Relaxed surfaces of TcAuAl2 (P4/mmm)

Miller indices refer to the conventional cell with roughly a = 4.2 Å, c = 3.3 Å. A slab's termination, or an adsorbate's site, needn't be the most stable one. Unless it was free, the lattice is the bulk crystal's, which may come from another functional.

A (111) slab (8 Al, 4 Au and 4 Tc atoms), relaxed in RPBE:
16
Lattice="5.4056 0 0 2.0499 5.0018 0 0 0 21.1398" pbc="T T F"
Al 2.78 0.018 7.123
Au 3.799 2.549 7.056
Al 1.071 2.566 7.123
Tc 0.027 0.018 7.366
Au 1.707 1.145 9.439
Al 4.384 1.151 9.433
Al 2.727 3.62 9.433
Tc 5.42 3.636 9.523
Tc 3.341 2.242 11.617
Al 6.034 2.258 11.707
Al 4.377 4.727 11.707
Au 7.054 4.733 11.701
Tc 1.279 0.858 13.774
Al 3.931 0.858 14.017
Al 2.285 3.312 14.017
Au 4.962 3.329 14.084

A (111) slab with N added as an adsorbate (8 Al, 4 Au, 1 N and 4 Tc atoms), relaxed in RPBE with the first 8 atoms held:
17
Lattice="5.4056 0 0 2.0499 5.0018 0 0 0 21.1398" pbc="T T F"
Au 3.799 2.549 5.806
Al 2.78 0.018 5.873
Al 1.071 2.566 5.873
Tc 0.027 0.018 6.116
Au 1.707 1.145 8.189
Al 4.384 1.151 8.183
Al 2.727 3.62 8.183
Tc 5.42 3.636 8.273
Tc 3.331 2.235 10.383
Al 6.046 2.242 10.437
Al 4.367 4.744 10.437
Au 7.065 4.74 10.441
Tc 1.279 0.858 12.6
Au 4.844 3.25 12.676
Al 3.811 0.82 12.809
Al 2.204 3.216 12.809
N 7.359 4.937 13.568

A (111) slab with N added as an adsorbate (8 Al, 4 Au, 1 N and 4 Tc atoms), relaxed in RPBE with the first 8 atoms held:
17
Lattice="5.4056 0 0 2.0499 5.0018 0 0 0 21.1398" pbc="T T F"
Au 3.799 2.549 5.806
Al 2.78 0.018 5.873
Al 1.071 2.566 5.873
Tc 0.027 0.018 6.116
Au 1.707 1.145 8.189
Al 4.384 1.151 8.183
Al 2.727 3.62 8.183
Tc 5.42 3.636 8.273
Tc 3.352 2.249 10.401
Al 6.059 2.277 10.436
Al 4.404 4.743 10.436
Au 7.113 4.772 10.452
Tc 1.443 0.968 12.616
Au 5.225 3.505 12.665
Al 4.22 0.986 12.848
Al 2.512 3.531 12.848
N 2.703 1.814 13.711
